Relaxed structures: Ni(001) on CaWO4(001) (scheelite structure)

The metal film is strained to fit the substrate, and the learned potential PET-MAD placed it. DFT then relaxed the substrate's upper half and the film's two nearest planes, with the rest of the film rigid.

The substrate's slab alone (8 Ca, 32 O and 8 W atoms), relaxed in r2SCAN+rVV10:
48
Lattice="5.2165 5.2165 0 -5.2165 5.2165 0 0 0 28.2429" pbc="T T F"
O -4.063 4.341 5.501
O 1.153 4.341 5.501
O -1.148 6.101 5.5
O 4.069 6.101 5.5
W 0.002 0.004 6.503
Ca -2.606 2.612 6.505
Ca 2.61 2.612 6.505
W 0.002 5.221 6.503
O 0.915 1.295 7.402
O -0.913 3.931 7.402
O 0.915 6.512 7.402
O -0.913 9.147 7.402
O -3.472 3.975 8.285
O 1.745 3.975 8.285
O -1.743 6.466 8.287
O 3.473 6.466 8.287
Ca 0.001 2.611 9.237
W -2.607 5.219 9.245
W 2.61 5.219 9.245
Ca 0.001 7.827 9.237
O -1.349 4.403 10.221
O 3.867 4.403 10.221
O -3.867 6.03 10.221
O 1.349 6.03 10.221
O -1.374 1.789 11.102
O 1.375 3.428 11.101
O -1.374 7.005 11.102
O 1.375 8.645 11.101
Ca 0.001 0.001 12.074
W -2.607 2.608 12.097
W 2.609 2.609 12.097
Ca 0.001 5.217 12.074
O -1.725 3.858 13.04
O 3.492 3.858 13.04
O -3.49 6.576 13.041
O 1.726 6.576 13.041
O -0.927 1.326 13.909
O 0.93 3.892 13.908
O -0.927 6.543 13.909
O 0.93 9.108 13.908
W 0.003 2.608 14.806
Ca -2.606 5.217 14.813
Ca 2.61 5.217 14.813
W 0.003 7.825 14.806
O 1.143 1.72 15.811
O -1.137 3.496 15.812
O 1.143 6.937 15.811
O -1.137 8.713 15.812

The strained film alone (36 Ni atoms), relaxed in r2SCAN+rVV10:
36
Lattice="5.2165 5.2165 0 -5.2165 5.2165 0 0 0 28.2429" pbc="T T F"
Ni -0.302 0.759 17.994
Ni -2.041 2.498 17.994
Ni 1.437 2.498 17.994
Ni -3.78 4.237 17.994
Ni -0.302 4.237 17.994
Ni 3.176 4.237 17.994
Ni -2.041 5.976 17.994
Ni 1.437 5.976 17.994
Ni -0.302 7.715 17.994
Ni -0.302 2.498 19.659
Ni -2.041 4.237 19.659
Ni 1.437 4.237 19.659
Ni -3.78 5.976 19.659
Ni -0.302 5.976 19.659
Ni 3.176 5.976 19.659
Ni -2.041 7.715 19.659
Ni 1.437 7.715 19.659
Ni -0.302 9.454 19.659
Ni -0.303 0.758 21.418
Ni -2.042 2.497 21.418
Ni 1.436 2.497 21.418
Ni -3.781 4.236 21.418
Ni -0.303 4.236 21.418
Ni 3.175 4.236 21.418
Ni -2.042 5.975 21.418
Ni 1.436 5.975 21.418
Ni -0.303 7.714 21.418
Ni -0.303 2.497 23.151
Ni -2.042 4.236 23.151
Ni 1.436 4.236 23.151
Ni -3.781 5.975 23.151
Ni -0.303 5.975 23.151
Ni 3.175 5.975 23.151
Ni -2.042 7.714 23.151
Ni 1.436 7.714 23.151
Ni -0.303 9.453 23.151
